Relaxed surfaces of Nb5Mo5Si6 (Cm)

Miller indices refer to the conventional cell with roughly a = 13.9 Å, b = 5.0 Å, c = 9.8 Å, beta = 134.8°. A slab's termination, or an adsorbate's site, needn't be the most stable one. Unless it was free, the lattice is the bulk crystal's, which may come from another functional.

A (111) slab (15 Mo, 15 Nb and 18 Si atoms), relaxed in RPBE with the first 24 atoms held:
48
Lattice="7.4226 0 0 -2.6217 9.989 0 0 0 24.7901" pbc="T T F"
Si -1.222 5.334 6.238
Mo 0.991 6.618 6.514
Si 3.186 8.003 6.829
Si 3.158 3.088 6.92
Nb -1.675 8.133 6.902
Mo 3.914 5.517 7.442
Mo 0.895 4.208 7.481
Nb 1.745 0.915 7.632
Nb 5.715 3.396 8.034
Nb 1.048 8.704 8.223
Mo 6.543 0.063 8.356
Si 4.193 1.306 8.457
Nb -0.885 6.366 8.647
Si 1.835 6.014 8.967
Mo 3.815 7.575 9.434
Si 0.417 2.112 9.474
Mo 2.746 3.352 9.53
Si -1.302 8.794 9.482
Si 4.78 4.872 10.026
Nb 0.005 4.611 10.309
Si 2.399 9.63 10.325
Mo 2.632 0.675 10.707
Mo 5.561 2.181 10.724
Nb 0.861 7.523 10.912
Nb -2.607 9.982 11.38
Nb 2.769 5.338 11.607
Mo 5.644 6.77 11.626
Nb 0.901 2.89 11.988
Si 3.298 7.896 11.97
Si 3.547 2.614 12.254
Mo 5.504 4.203 12.728
Si 0.438 5.35 12.908
Si -0.467 8.675 12.855
Mo 1.844 9.951 12.858
Si 6.44 1.526 13.26
Nb 1.754 1.142 13.654
Si 4.075 6.233 13.895
Mo 1.721 7.4 13.896
Mo 4.628 8.786 14.019
Nb 2.584 4.087 14.286
Nb -0.922 6.676 14.671
Mo -0.05 3.276 14.799
Nb 4.453 1.95 14.949
Si 5.144 4.476 15.368
Si 2.514 9.342 15.432
Nb -0.061 9.392 15.414
Mo -0.115 0.777 15.708
Si 2.018 2.167 16.085

A (111) slab with CO added as an adsorbate (1 C, 15 Mo, 15 Nb, 1 O and 18 Si atoms), relaxed in RPBE with the first 24 atoms held:
50
Lattice="7.4226 0 0 -2.6217 9.989 0 0 0 24.7901" pbc="T T F"
Si 2.019 2.177 6.221
Mo -0.119 0.789 6.588
Si 5.137 4.491 6.913
Si 2.513 9.344 6.856
Nb -0.069 9.396 6.901
Nb 4.448 1.958 7.351
Mo -0.045 3.298 7.497
Nb -0.912 6.668 7.65
Nb 2.574 4.104 8.024
Mo 4.636 8.792 8.271
Si 4.081 6.234 8.428
Mo 1.711 7.388 8.386
Nb 1.754 1.159 8.651
Si 6.442 1.525 9.022
Mo 1.852 9.943 9.426
Mo 5.543 4.177 9.522
Si 0.425 5.396 9.474
Si -0.477 8.704 9.482
Si 3.537 2.627 10.062
Nb 0.87 2.91 10.313
Si 3.269 7.919 10.286
Nb 2.753 5.347 10.73
Mo 5.613 6.815 10.717
Nb 0.008 0 10.911
Nb 0.854 7.538 11.373
Mo 2.626 0.719 11.64
Mo 5.562 2.182 11.594
Nb -0.01 4.619 11.993
Si 2.369 9.659 11.951
Si 4.784 4.866 12.26
Mo 2.772 3.349 12.724
Mo 3.799 7.569 12.832
Si 0.414 2.124 12.926
Si -1.323 8.838 12.885
Si 1.807 6.04 13.341
Nb -0.892 6.38 13.642
Si 4.225 1.338 13.817
Mo 6.525 0.058 13.922
Nb 1.058 8.728 14.059
Nb 5.715 3.412 14.247
Nb 1.856 0.846 14.823
Mo 0.925 4.208 14.789
Mo 3.864 5.534 14.834
Si 3.189 3.101 15.365
Si 3.16 8.01 15.436
Nb -1.746 8.056 15.52
Mo 0.924 6.798 15.803
Si -1.208 5.278 16.016
C -0.151 9.431 16.162
O -0.112 8.442 17.026

A (111) slab with CO added as an adsorbate (1 C, 15 Mo, 15 Nb, 1 O and 18 Si atoms), relaxed in RPBE with the first 24 atoms held:
50
Lattice="7.4226 0 0 -2.6217 9.989 0 0 0 24.7901" pbc="T T F"
Si 2.019 2.177 6.221
Mo -0.119 0.789 6.588
Si 5.137 4.491 6.913
Si 2.513 9.344 6.856
Nb -0.069 9.396 6.901
Nb 4.448 1.958 7.351
Mo -0.045 3.298 7.497
Nb -0.912 6.668 7.65
Nb 2.574 4.104 8.024
Mo 4.636 8.792 8.271
Si 4.081 6.234 8.428
Mo 1.711 7.388 8.386
Nb 1.754 1.159 8.651
Si 6.442 1.525 9.022
Mo 1.852 9.943 9.426
Mo 5.543 4.177 9.522
Si 0.425 5.396 9.474
Si -0.477 8.704 9.482
Si 3.537 2.627 10.062
Nb 0.87 2.91 10.313
Si 3.269 7.919 10.286
Nb 2.753 5.347 10.73
Mo 5.613 6.815 10.717
Nb 0.008 0 10.911
Nb 0.843 7.535 11.395
Mo 2.618 0.727 11.647
Mo 5.56 2.183 11.603
Si 2.358 9.662 11.936
Nb -0.004 4.62 11.999
Si 4.786 4.857 12.259
Mo 2.767 3.33 12.737
Mo 3.792 7.575 12.837
Si 0.422 2.099 12.899
Si -1.327 8.861 12.887
Si 1.82 6.022 13.383
Nb -0.893 6.395 13.641
Mo 6.496 0.052 13.913
Si 4.193 1.33 13.861
Nb 1.04 8.755 14.04
Nb 5.72 3.405 14.256
Nb 1.797 0.925 14.83
Mo 0.928 4.116 14.751
Mo 3.914 5.525 14.821
Si 3.211 3.105 15.394
Si 3.136 7.991 15.428
Nb -1.78 8.112 15.43
Mo 0.871 6.943 15.899
Si -1.117 5.269 16.008
C 0.143 8.658 16.47
O -0.605 9.698 16.703

A (111) slab (15 Mo, 15 Nb and 18 Si atoms), relaxed in RPBE with the first 24 atoms held:
48
Lattice="7.4226 0 0 -2.6217 9.989 0 0 0 24.7901" pbc="T T F"
Si 2.019 2.177 6.221
Mo -0.119 0.789 6.588
Si 5.137 4.491 6.913
Si 2.513 9.344 6.856
Nb -0.069 9.396 6.901
Nb 4.448 1.958 7.351
Mo -0.045 3.298 7.497
Nb -0.912 6.668 7.65
Nb 2.574 4.104 8.024
Mo 4.636 8.792 8.271
Si 4.081 6.234 8.428
Mo 1.711 7.388 8.386
Nb 1.754 1.159 8.651
Si 6.442 1.525 9.022
Mo 1.852 9.943 9.426
Mo 5.543 4.177 9.522
Si 0.425 5.396 9.474
Si -0.477 8.704 9.482
Si 3.537 2.627 10.062
Nb 0.87 2.91 10.313
Si 3.269 7.919 10.286
Nb 2.753 5.347 10.73
Mo 5.613 6.815 10.717
Nb 0.008 0 10.911
Nb 0.845 7.541 11.387
Mo 2.627 0.723 11.638
Mo 5.543 2.167 11.605
Nb -0.015 4.628 11.996
Si 2.366 9.651 11.959
Si 4.781 4.852 12.262
Mo 2.769 3.33 12.73
Mo 3.825 7.583 12.839
Si 0.393 2.141 12.879
Si -1.294 8.85 12.868
Si 1.836 6.029 13.316
Nb -0.894 6.385 13.648
Mo 6.535 0.066 13.933
Si 4.197 1.311 13.867
Nb 1.06 8.71 14.082
Nb 5.704 3.416 14.278
Nb 1.745 0.922 14.687
Mo 0.896 4.23 14.807
Mo 3.912 5.524 14.847
Si 3.15 3.104 15.361
Nb -1.664 8.128 15.418
Si 3.2 8.01 15.458
Mo 0.997 6.629 15.78
Si -1.217 5.351 16.061
